Relaxed structures: Ia-3 Sc2O3(100) on Fm-3m K2SnCl6(100)

1 cell of Sc2O3(100) on 2 of K2SnCl6(100), with [010] along [001]; the film is strained by +0.4% and +0.4% in the plane and −0.3% along its normal. The learned potential PET-MAD placed the film on the substrate, for up to three pairs of terminations. DFT then relaxed up to 6 Å on each side of the interface, with the rest of the substrate held and the rest of the film rigid, and the same atoms of each slab alone.

The interface (48 Cl, 16 K, 96 O, 64 Sc and 8 Sn atoms), relaxed in r2SCAN+rVV10:
232
Lattice="6.9867 6.9867 0 -6.9867 6.9867 0 0 0 56" pbc="T T F"
Cl 3.451 3.485 7.564
Cl 3.451 10.472 7.564
K -3.553 6.99 8.148
K 3.434 6.99 8.148
Sn -3.488 3.489 10.019
Cl -1.773 5.22 10.03
Cl 5.213 5.22 10.03
Cl -1.772 8.745 10.034
Cl 5.215 8.745 10.034
Sn -3.488 10.476 10.019
Cl -5.21 5.216 10.091
Cl 1.776 5.216 10.091
Cl -5.213 8.753 10.097
Cl 1.774 8.753 10.097
Cl -3.454 3.496 12.467
K 0.007 3.494 12.513
Cl -3.454 10.483 12.467
K 0.007 10.481 12.513
K -3.486 6.986 12.606
Cl -0.009 6.986 12.576
K 3.5 6.986 12.606
Cl 6.978 6.986 12.576
Sn 0 0 15.018
Cl -1.723 1.723 15.018
Cl 1.723 1.723 15.018
Cl -5.264 5.264 15.018
Cl -1.723 5.264 15.018
Cl 1.723 5.264 15.018
Cl 5.264 5.264 15.018
Sn 0 6.987 15.018
Cl -1.723 8.71 15.018
Cl 1.723 8.71 15.018
Cl 0 0 17.454
Cl -3.493 3.493 17.522
K 0 3.493 17.488
Cl 3.493 3.493 17.522
K -3.493 6.987 17.488
Cl 0 6.987 17.454
K 3.493 6.987 17.488
K 0 10.48 17.488
Cl -1.77 1.77 19.958
Cl 1.77 1.77 19.958
Sn -3.493 3.493 19.958
Sn 3.493 3.493 19.958
Cl -5.216 5.216 19.958
Cl -1.771 5.216 19.958
Cl 1.771 5.216 19.958
Cl 5.216 5.216 19.958
Cl -1.77 8.757 19.958
Cl 1.77 8.757 19.958
K 0.015 10.575 22.298
K 0.09 4.04 22.364
K 3.404 7.108 22.408
Cl -3.512 10.376 22.396
Cl 3.513 10.382 22.395
K -3.093 7.15 22.547
Cl -0.325 1.086 22.839
Cl 0.241 7.491 22.972
Cl -5.256 5.569 24.108
Cl 5.233 5.425 24.296
Cl -1.655 5.23 24.654
Cl 1.803 5.161 24.755
Sn 0.003 0.019 24.951
Sn 0.06 6.747 25.411
Cl -1.47 8.669 25.58
Cl 1.503 1.829 25.765
Cl 2.01 8.267 25.938
Cl 5.229 8.626 26.051
O -3.434 6.553 27.014
Cl -0.05 12.95 27.082
K 3.84 4.462 27.265
Cl 0.046 5.811 27.632
K 0.29 9.912 27.775
Sc 0.04 1.561 28.116
Sc -3.53 5.035 28.166
Sc -3.267 7.973 28.343
Sc 3.642 8.179 28.366
O -2.957 3.191 28.85
O 3.494 6.284 28.94
O -5.371 7.893 29.011
O 0.167 3.189 29.114
O -1.351 8.274 29.054
O 1.775 11.696 29.137
O -1.226 11.51 29.169
O 5.498 8.009 29.308
O -3.522 9.809 29.35
O 2.025 8.378 29.476
O -3.182 6.384 29.643
Sc 5.213 6.061 30.236
Sc -1.68 9.956 30.287
Sc 1.759 2.688 30.369
Sc -1.503 2.975 30.371
Sc -5.139 6.373 30.433
Sc 2.106 6.509 30.392
Sc 2.179 10.173 30.446
Sc -1.374 6.839 30.468
O 2.029 4.559 31.272
O -1.591 4.857 31.268
O 0.34 9.844 31.301
O -0.016 13.493 31.304
O 0.371 6.708 31.59
O 3.607 6.768 31.649
O 3.826 9.623 31.642
O -4.749 8.062 31.669
O -1.896 8.283 31.718
O 0.043 2.717 31.784
O -1.844 11.505 31.77
O 2.147 11.81 31.832
Sc 0.207 4.697 32.429
Sc 0.132 11.659 32.464
Sc 0.427 0.944 32.812
Sc -3.042 4.446 32.818
Sc 3.437 4.94 32.818
Sc -0.055 8.461 32.803
Sc -3.329 8.183 33.19
Sc 3.697 8.19 33.168
O -1.318 1.353 33.865
O -3.475 6.193 33.862
O 1.678 8.027 33.865
O -3.152 10.177 33.864
O -1.247 4.596 33.971
O 1.607 4.786 33.971
O 0.093 10.252 33.973
O 0.267 13.102 33.973
O 3.828 6.365 34.328
O -1.495 8.027 34.327
O -5.131 8.342 34.327
O 3.52 10.002 34.327
Sc -1.565 2.944 35.257
Sc 2.176 3.195 35.258
Sc -1.815 6.188 35.257
Sc -5.06 6.44 35.258
Sc 1.927 6.437 35.258
Sc 5.669 6.688 35.259
Sc 1.68 9.68 35.259
Sc -1.565 9.932 35.258
O 0.335 2.874 36.189
O 0.026 6.509 36.19
O 1.998 11.521 36.187
O -1.639 11.835 36.189
O -3.4 6.758 36.544
O 2.248 8.088 36.544
O 5.1 8.28 36.545
O -3.226 9.609 36.543
O -1.816 4.532 36.651
O 2.176 4.848 36.651
O -6.646 6.683 36.653
O 0.021 9.686 36.654
Sc 0.18 4.691 37.36
Sc 0.181 11.678 37.359
Sc -0.069 1.448 37.711
Sc 3.924 4.441 37.71
Sc -3.564 4.94 37.71
Sc 0.431 7.935 37.711
Sc -3.312 8.184 38.062
Sc 3.675 8.185 38.061
O -3.152 3.19 38.769
O 3.512 6.193 38.767
O -5.309 8.027 38.77
O -1.318 8.34 38.77
O 0.093 3.265 38.878
O 0.267 6.115 38.878
O -1.247 11.582 38.876
O 1.607 11.773 38.876
O -3.159 6.365 39.233
O 5.492 8.027 39.233
O 1.856 8.342 39.232
O -3.466 10.002 39.233
Sc 1.68 2.694 40.164
Sc -1.565 2.946 40.163
Sc 5.172 6.188 40.162
Sc -5.059 6.437 40.163
Sc 1.927 6.44 40.164
Sc -1.318 6.688 40.164
Sc -1.565 9.93 40.162
Sc 2.176 10.182 40.163
O 1.998 4.534 41.092
O -1.639 4.848 41.094
O 0.335 9.861 41.094
O 0.026 13.496 41.095
O 3.587 6.758 41.449
O -4.739 8.088 41.449
O 3.761 9.609 41.449
O -1.886 8.28 41.45
O 0.021 2.699 41.559
O -4.811 4.848 41.557
O 0.34 6.683 41.558
O -1.816 11.518 41.556
Sc 0.192 4.684 42.243
Sc 0.16 11.675 42.264
Sc 0.377 0.963 42.602
Sc -3.069 4.416 42.6
Sc 3.436 4.939 42.62
Sc -0.066 8.437 42.602
Sc -3.343 8.204 42.967
Sc 3.754 8.191 42.952
O 1.727 8.041 43.594
O -1.302 1.391 43.679
O -1.255 4.578 43.698
O -3.161 10.164 43.686
O 0.238 13.105 43.742
O 1.623 4.805 43.758
O -3.493 6.209 43.782
O 0.046 10.223 43.833
O 3.883 6.347 44.116
O -1.534 8.035 44.147
O -5.177 8.347 44.117
O 3.506 10.022 44.084
Sc -1.743 6.052 44.889
Sc 2.015 3.188 45.049
Sc -5.241 6.413 44.95
Sc 2.023 6.499 44.983
Sc 1.767 9.654 44.997
Sc -1.615 9.846 45.06
Sc 5.622 6.886 45.241
Sc -1.632 2.923 45.281
O 0.05 6.497 45.78
O 1.836 11.511 45.825
O 0.291 3.154 45.985
O -1.652 11.892 46.224
O 2.094 8.122 46.284
O 4.936 8.307 46.254
O -1.888 4.745 46.381
O -6.575 6.617 46.443
O -3.323 9.66 46.351
O 2.222 4.985 46.466
O -0.224 9.685 46.734
Sc 0.293 11.722 46.919
Sc 0.005 4.888 47.063
Sc 3.784 4.317 47.248
Sc 0.463 7.804 47.273
O 0.313 6.275 48.437

The strained slab of Ia-3 Sc2O3(100) alone (96 O and 64 Sc atoms), relaxed in r2SCAN+rVV10:
160
Lattice="6.9867 6.9867 0 -6.9867 6.9867 0 0 0 34.56" pbc="T T F"
O -3.428 6.577 6.549
Sc 0.065 1.561 7.746
Sc -3.595 5.041 7.705
Sc -3.137 7.965 7.923
Sc 3.577 8.129 8.072
O -2.894 3.179 8.263
O 3.459 6.247 8.543
O -5.359 7.87 8.52
O 0.197 3.201 8.642
O -1.238 8.111 8.604
O -1.071 11.55 8.737
O 1.772 11.724 8.715
O 5.518 7.968 8.799
O -3.419 9.699 9.004
O -3.178 6.36 9.201
O 2.039 8.336 9.169
Sc -1.493 9.939 9.702
Sc 5.233 5.987 9.759
Sc 1.843 2.682 9.934
Sc -1.512 2.999 9.94
Sc -5.139 6.359 10.003
Sc 2.116 6.449 10.027
Sc 2.1 10.193 9.992
Sc -1.391 6.807 10.095
O -1.596 4.822 10.842
O 2.047 4.514 10.868
O 0.355 9.826 10.901
O -0.014 13.499 10.877
O 0.366 6.653 11.204
O 3.619 6.741 11.248
O -4.742 8.056 11.23
O 3.82 9.615 11.164
O 0.033 2.693 11.311
O -1.875 8.281 11.291
O -1.827 11.465 11.305
O 2.142 11.804 11.401
Sc 0.218 4.66 12.018
Sc 0.114 11.654 12.034
Sc 0.429 0.931 12.371
Sc -3.055 4.425 12.389
Sc 3.479 4.91 12.384
Sc -0.055 8.442 12.384
Sc -3.314 8.177 12.747
Sc 3.703 8.17 12.727
O -1.309 1.338 13.436
O -3.466 6.178 13.433
O 1.687 8.012 13.435
O -3.143 10.161 13.434
O -1.238 4.58 13.542
O 1.616 4.771 13.541
O 0.102 10.237 13.544
O 0.276 13.087 13.544
O 3.836 6.35 13.899
O -1.486 8.012 13.898
O -5.122 8.326 13.898
O 3.529 9.987 13.898
Sc -1.556 2.928 14.828
Sc 2.185 3.18 14.829
Sc -1.806 6.172 14.828
Sc -5.051 6.425 14.829
Sc 1.936 6.422 14.829
Sc 5.678 6.673 14.83
Sc 1.689 9.665 14.829
Sc -1.556 9.917 14.829
O 0.344 2.859 15.759
O 0.035 6.494 15.761
O 2.007 11.505 15.758
O -1.63 11.819 15.76
O -3.391 6.742 16.115
O 2.257 8.073 16.115
O 5.109 8.264 16.116
O -3.217 9.594 16.114
O -1.807 4.516 16.222
O 2.184 4.832 16.222
O -6.638 6.668 16.224
O 0.03 9.671 16.225
Sc 0.189 4.676 16.931
Sc 0.19 11.663 16.93
Sc -0.06 1.433 17.281
Sc 3.932 4.426 17.281
Sc -3.555 4.925 17.281
Sc 0.44 7.919 17.281
Sc -3.303 8.169 17.632
Sc 3.684 8.17 17.632
O -3.143 3.175 18.34
O 3.521 6.178 18.338
O -5.3 8.012 18.341
O -1.309 8.325 18.341
O 0.102 3.25 18.449
O 0.276 6.1 18.449
O -1.238 11.567 18.447
O 1.616 11.757 18.447
O -3.15 6.35 18.804
O 5.501 8.012 18.803
O 1.864 8.326 18.803
O -3.458 9.987 18.803
Sc 1.689 2.678 19.735
Sc -1.556 2.93 19.734
Sc 5.181 6.172 19.733
Sc -5.051 6.422 19.734
Sc 1.936 6.425 19.734
Sc -1.309 6.673 19.735
Sc -1.556 9.915 19.733
Sc 2.185 10.166 19.734
O 2.007 4.519 20.663
O -1.63 4.832 20.665
O 0.344 9.845 20.665
O 0.035 13.48 20.666
O 3.595 6.742 21.02
O -4.73 8.073 21.02
O -1.877 8.264 21.021
O 3.77 9.594 21.019
O 0.03 2.684 21.13
O -4.802 4.832 21.128
O 0.349 6.668 21.129
O -1.807 11.503 21.127
Sc 0.2 4.669 21.814
Sc 0.169 11.66 21.835
Sc 0.385 0.948 22.173
Sc -3.06 4.401 22.171
Sc 3.445 4.923 22.191
Sc -0.057 8.422 22.173
Sc -3.334 8.189 22.538
Sc 3.763 8.175 22.523
O -1.293 1.376 23.249
O 1.736 8.026 23.165
O -1.246 4.562 23.269
O 1.631 4.79 23.329
O -3.152 10.149 23.257
O 0.247 13.09 23.313
O -3.484 6.193 23.353
O 0.055 10.208 23.404
O 3.892 6.332 23.687
O -1.525 8.02 23.718
O -5.168 8.331 23.688
O 3.514 10.007 23.654
Sc -1.734 6.036 24.46
Sc -5.232 6.397 24.521
Sc 2.024 3.172 24.619
Sc 2.032 6.484 24.553
Sc 1.776 9.639 24.568
Sc -1.606 9.831 24.63
Sc 5.63 6.871 24.812
Sc -1.623 2.908 24.852
O 0.058 6.482 25.351
O 1.844 11.495 25.395
O 0.3 3.138 25.555
O 4.944 8.291 25.824
O -1.643 11.877 25.795
O 2.103 8.106 25.855
O -3.314 9.644 25.921
O -1.879 4.73 25.952
O 2.231 4.97 26.037
O -6.566 6.602 26.014
O -0.215 9.669 26.305
Sc 0.301 11.707 26.49
Sc 0.014 4.872 26.634
Sc 3.793 4.302 26.819
Sc 0.471 7.789 26.843
O 0.322 6.26 28.008

The interface (48 Cl, 16 K, 96 O, 64 Sc and 8 Sn atoms), relaxed in r2SCAN+rVV10:
232
Lattice="6.9867 6.9867 0 -6.9867 6.9867 0 0 0 57.6" pbc="T T F"
Cl 3.451 3.485 7.223
Cl 3.451 10.472 7.223
K -3.553 6.99 7.807
K 3.434 6.99 7.807
Sn -3.488 3.489 9.678
Cl -5.21 5.216 9.75
Cl -1.773 5.22 9.689
Cl 1.776 5.216 9.75
Cl 5.213 5.22 9.689
Cl -1.772 8.745 9.693
Cl 5.215 8.745 9.693
Sn -3.488 10.476 9.678
Cl -5.213 8.753 9.755
Cl 1.774 8.753 9.755
Cl -3.454 3.496 12.126
Cl -3.454 10.483 12.126
K 0.007 3.494 12.171
Cl -0.009 6.986 12.234
Cl 6.978 6.986 12.234
K 0.007 10.481 12.171
K -3.486 6.986 12.265
K 3.5 6.986 12.265
Sn 0 0 14.677
Cl -1.723 1.723 14.677
Cl 1.723 1.723 14.677
Cl -5.264 5.264 14.677
Cl -1.723 5.264 14.677
Cl 1.723 5.264 14.677
Cl 5.264 5.264 14.677
Sn 0 6.987 14.677
Cl -1.723 8.71 14.677
Cl 1.723 8.71 14.677
Cl 0 0 17.113
K 0 3.493 17.147
K -3.493 6.987 17.147
Cl 0 6.987 17.113
K 3.493 6.987 17.147
K 0 10.48 17.147
Cl -3.493 3.493 17.18
Cl 3.493 3.493 17.18
Cl -1.77 1.77 19.617
Cl 1.77 1.77 19.617
Sn -3.493 3.493 19.617
Sn 3.493 3.493 19.617
Cl -5.216 5.216 19.617
Cl -1.771 5.216 19.617
Cl 1.771 5.216 19.617
Cl 5.216 5.216 19.617
Cl -1.77 8.757 19.617
Cl 1.77 8.757 19.617
K 0.008 3.643 22.031
Cl -0.028 7.064 22.037
K -0.015 10.258 21.988
K 3.423 7.065 22.11
Cl -3.459 10.473 22.052
Cl 3.478 10.483 22.057
K -3.438 7.033 22.181
Cl -0.39 13.295 22.807
Cl -1.699 5.272 24.343
Cl 1.789 5.339 24.283
Cl 1.567 1.705 24.445
Sn 0.009 7.04 24.498
Cl -1.731 8.748 24.512
Cl 1.679 8.808 24.459
Cl -1.751 1.777 24.88
Sn 6.894 7.026 25.111
Cl -5.305 5.523 25.624
Cl 5.261 5.615 26.123
K 0.147 3.826 26.387
Cl 0.059 6.814 26.885
K -0.017 10.034 26.982
Cl 0.327 1.181 27.795
O -1.573 8.88 28.836
O 1.576 9.044 28.817
Sc 3.106 9.092 29.95
Sc -3.06 8.439 29.953
Sc 0.019 8.781 30.051
Sc 0.032 1.682 30.276
O 4.949 8.397 30.718
O -4.882 9.054 30.745
O -3.552 3.765 30.943
O -3.352 6.737 30.926
O -0.011 6.792 30.945
O 0.061 10.725 30.99
O -0.142 3.321 31.376
O -6.787 7.139 31.455
O 1.855 8.671 31.459
O -1.798 8.808 31.488
Sc -1.685 6.861 32.126
Sc 1.745 10.621 32.141
Sc -2.022 3.299 32.184
Sc -4.875 7.189 32.191
Sc 1.659 3.355 32.307
Sc 1.37 6.951 32.345
Sc 5.355 7.126 32.317
Sc -1.323 10.53 32.369
O 3.394 7.047 33.141
O -3.356 10.437 33.14
O -1.625 5.042 33.185
O -5.288 5.446 33.192
O -1.408 1.684 33.531
O 1.464 1.819 33.536
O 1.507 5.115 33.45
O -1.467 12.364 33.472
O -3.298 7.212 33.639
O -0.131 7.326 33.6
O 0.197 10.156 33.609
O 3.364 10.265 33.641
Sc -3.461 5.242 34.335
Sc 3.514 5.246 34.259
Sc -0.241 5.487 34.674
Sc 3.749 8.514 34.668
Sc -3.694 8.969 34.666
Sc 0.301 11.997 34.678
Sc 0.029 1.752 35.055
Sc 0.03 8.74 35.088
O 0.185 3.749 35.736
O -1.962 8.579 35.733
O 2.022 8.902 35.734
O -0.128 13.732 35.736
O 3.427 3.82 35.842
O -4.889 5.16 35.844
O -2.039 5.334 35.844
O 3.618 6.675 35.842
O -1.79 1.908 36.199
O 0.187 6.923 36.198
O -5.14 8.587 36.198
O -0.128 10.559 36.198
Sc 1.776 3.502 37.128
Sc -1.467 3.749 37.13
Sc -5.461 6.747 37.13
Sc -1.715 6.994 37.129
Sc 5.269 6.995 37.129
Sc 2.027 7.243 37.129
Sc -1.967 10.239 37.128
Sc 1.777 10.489 37.129
O -3.307 3.429 38.06
O 1.706 5.402 38.059
O -3.621 7.065 38.058
O -1.646 12.08 38.061
O -0.067 0.328 38.415
O 0.125 3.181 38.416
O -1.397 8.654 38.415
O 1.454 8.828 38.414
O -1.472 5.408 38.524
O 3.68 7.243 38.523
O -3.623 10.238 38.522
O 1.531 12.075 38.525
Sc -3.463 5.248 39.23
Sc 3.523 5.247 39.231
Sc 0.28 4.998 39.582
Sc -3.215 8.49 39.581
Sc 3.273 8.991 39.581
Sc -0.22 12.485 39.582
Sc 0.031 1.755 39.932
Sc 0.029 8.742 39.932
O -0.128 6.745 40.641
O 5.025 8.579 40.638
O -4.965 8.902 40.64
O 0.185 10.736 40.641
O -3.559 3.82 40.747
O 2.097 5.16 40.749
O 4.947 5.334 40.749
O -3.369 6.675 40.747
O -0.128 3.572 41.103
O -6.8 6.923 41.103
O 1.847 8.587 41.103
O -1.79 8.895 41.104
Sc -1.967 3.253 42.033
Sc 1.777 3.502 42.034
Sc 1.526 6.747 42.035
Sc -1.718 6.995 42.034
Sc 5.272 6.994 42.035
Sc -4.96 7.243 42.034
Sc 1.776 10.489 42.033
Sc -1.467 10.736 42.035
O -1.646 5.093 42.966
O -5.281 5.402 42.965
O 3.366 7.065 42.963
O -3.307 10.415 42.965
O -1.397 1.667 43.32
O 1.454 1.841 43.32
O -0.067 7.315 43.32
O 0.125 10.168 43.321
O 1.531 5.088 43.43
O -3.307 7.243 43.428
O 3.364 10.238 43.427
O -1.472 12.394 43.429
Sc -3.464 5.247 44.111
Sc 3.522 5.248 44.078
Sc -0.195 5.475 44.485
Sc 3.789 8.498 44.479
Sc -3.732 8.984 44.48
Sc 0.254 12.007 44.484
Sc 0.028 1.754 44.81
Sc 0.029 8.742 44.899
O 0.184 3.713 45.504
O -0.129 13.768 45.505
O 3.353 3.826 45.556
O -4.914 5.17 45.637
O -2.017 5.325 45.638
O 3.689 6.669 45.556
O -1.975 8.608 45.71
O 2.033 8.875 45.709
O -1.806 1.95 45.965
O 0.152 6.948 46.025
O -5.125 8.545 45.966
O -0.094 10.536 46.024
Sc -1.79 6.874 46.839
Sc 2.185 7.025 46.821
Sc -2.131 10.458 46.82
Sc 1.846 10.608 46.84
Sc -1.381 3.674 46.934
Sc -5.552 6.821 46.933
Sc 1.815 3.367 47.038
Sc 5.226 7.125 47.035
O -3.287 3.669 47.696
O 1.691 5.31 47.673
O -3.645 6.823 47.696
O -1.636 12.171 47.677
O -0.049 0.271 48.208
O 0.103 3.239 48.212
O 3.564 7.202 48.207
O -3.509 10.277 48.205
O -1.428 5.624 48.511
O 1.487 11.858 48.515
Sc -3.466 5.246 48.781
Sc 0.439 4.941 49.184
Sc 3.521 5.251 49.239
Sc -0.385 12.545 49.186
O 1.882 5.193 50.345
O 5.157 5.306 50.348

The strained slab of Ia-3 Sc2O3(100) alone (96 O and 64 Sc atoms), relaxed in r2SCAN+rVV10:
160
Lattice="6.9867 6.9867 0 -6.9867 6.9867 0 0 0 34.56" pbc="T T F"
O -1.607 8.69 6.508
O 1.656 8.834 6.508
Sc 0.025 8.762 7.61
Sc -3.061 8.446 7.662
Sc 3.111 9.077 7.661
Sc 0.025 1.774 8.055
O 2.065 2.145 8.366
O 4.972 8.389 8.364
O -0.017 6.799 8.649
O 0.068 10.724 8.649
O -3.551 3.781 8.653
O -3.385 6.754 8.653
O 0.204 0.211 9.163
O -0.155 3.337 9.162
O 1.863 8.693 9.183
O -1.812 8.83 9.183
Sc -1.682 6.89 9.818
Sc 1.733 10.633 9.819
Sc -2.059 3.341 9.922
Sc -4.877 7.196 9.921
Sc 1.693 3.396 10.014
Sc 1.359 6.98 10.033
Sc 5.343 7.14 10.014
Sc -1.309 10.543 10.033
O 3.398 7.062 10.835
O -3.348 10.461 10.835
O -1.639 5.073 10.89
O -5.298 5.463 10.89
O -1.42 1.696 11.228
O 1.47 1.855 11.229
O 1.511 5.137 11.153
O -1.461 12.386 11.153
O -0.141 7.346 11.299
O 0.191 10.178 11.299
O -3.309 7.234 11.356
O 3.358 10.289 11.356
Sc -3.469 5.269 12.042
Sc 3.518 5.268 11.955
Sc -0.244 5.511 12.373
Sc 3.744 8.531 12.369
Sc -3.693 8.993 12.369
Sc 0.294 12.013 12.373
Sc 0.025 1.775 12.748
Sc 0.026 8.762 12.78
O 0.181 3.771 13.434
O -1.966 8.6 13.431
O 2.018 8.923 13.432
O -0.132 13.753 13.433
O 3.423 3.842 13.54
O -4.893 5.182 13.542
O -2.043 5.355 13.542
O 3.614 6.696 13.539
O -1.794 1.929 13.896
O 0.183 6.944 13.896
O -5.144 8.609 13.896
O -0.132 10.581 13.896
Sc 1.772 3.523 14.826
Sc -1.471 3.771 14.828
Sc -5.465 6.769 14.827
Sc -1.719 7.015 14.827
Sc 5.265 7.016 14.827
Sc 2.023 7.264 14.826
Sc -1.971 10.26 14.826
Sc 1.773 10.51 14.827
O -3.311 3.45 15.758
O 1.702 5.423 15.757
O -3.625 7.086 15.756
O -1.65 12.101 15.758
O -0.071 0.349 16.113
O 0.121 3.202 16.114
O -1.401 8.675 16.113
O 1.45 8.849 16.112
O -1.476 5.429 16.221
O 3.676 7.264 16.22
O -3.627 10.259 16.22
O 1.527 12.096 16.223
Sc -3.467 5.269 16.928
Sc 3.519 5.269 16.929
Sc 0.276 5.019 17.279
Sc -3.219 8.511 17.279
Sc 3.269 9.012 17.279
Sc -0.224 12.506 17.279
Sc 0.027 1.776 17.63
Sc 0.025 8.763 17.63
O -0.132 6.767 18.339
O 5.021 8.6 18.336
O -4.969 8.923 18.337
O 0.181 10.757 18.339
O -3.563 3.842 18.445
O 2.093 5.182 18.447
O 4.943 5.355 18.447
O -3.373 6.696 18.445
O -0.132 3.594 18.801
O -6.804 6.944 18.801
O 1.843 8.609 18.801
O -1.794 8.916 18.802
Sc -1.971 3.274 19.731
Sc 1.773 3.523 19.732
Sc 1.522 6.769 19.733
Sc -1.722 7.016 19.732
Sc 5.268 7.015 19.733
Sc -4.964 7.264 19.732
Sc 1.772 10.51 19.731
Sc -1.471 10.757 19.733
O -1.65 5.114 20.664
O -5.285 5.423 20.663
O 3.362 7.086 20.661
O -3.311 10.436 20.663
O -1.401 1.688 21.018
O 1.45 1.863 21.017
O -0.071 7.336 21.018
O 0.121 10.189 21.019
O 1.527 5.109 21.128
O -3.311 7.264 21.125
O 3.36 10.259 21.125
O -1.476 12.415 21.127
Sc -3.468 5.268 21.808
Sc 3.518 5.269 21.776
Sc -0.199 5.496 22.183
Sc 3.785 8.519 22.177
Sc -3.736 9.005 22.177
Sc 0.25 12.028 22.182
Sc 0.024 1.776 22.508
Sc 0.025 8.763 22.597
O 0.18 3.734 23.201
O -0.133 13.789 23.203
O 3.349 3.847 23.254
O -4.918 5.191 23.335
O -2.021 5.346 23.336
O 3.685 6.691 23.254
O -1.979 8.629 23.408
O 2.029 8.896 23.407
O -1.81 1.972 23.663
O 0.148 6.969 23.723
O -5.13 8.566 23.663
O -0.098 10.557 23.722
Sc -1.794 6.896 24.537
Sc 2.181 7.046 24.519
Sc -2.135 10.479 24.517
Sc 1.842 10.629 24.537
Sc -1.385 3.695 24.632
Sc -5.556 6.843 24.631
Sc 1.811 3.388 24.736
Sc 5.222 7.146 24.732
O -3.291 3.69 25.393
O 1.687 5.331 25.371
O -3.649 6.844 25.394
O -1.64 12.192 25.375
O -0.053 0.292 25.905
O 0.099 3.26 25.909
O 3.56 7.223 25.904
O -3.513 10.298 25.903
O -1.432 5.645 26.209
O 1.483 11.879 26.213
Sc -3.47 5.267 26.479
Sc 0.435 4.962 26.881
Sc 3.517 5.272 26.937
Sc -0.39 12.567 26.884
O 1.878 5.214 28.043
O 5.153 5.327 28.046
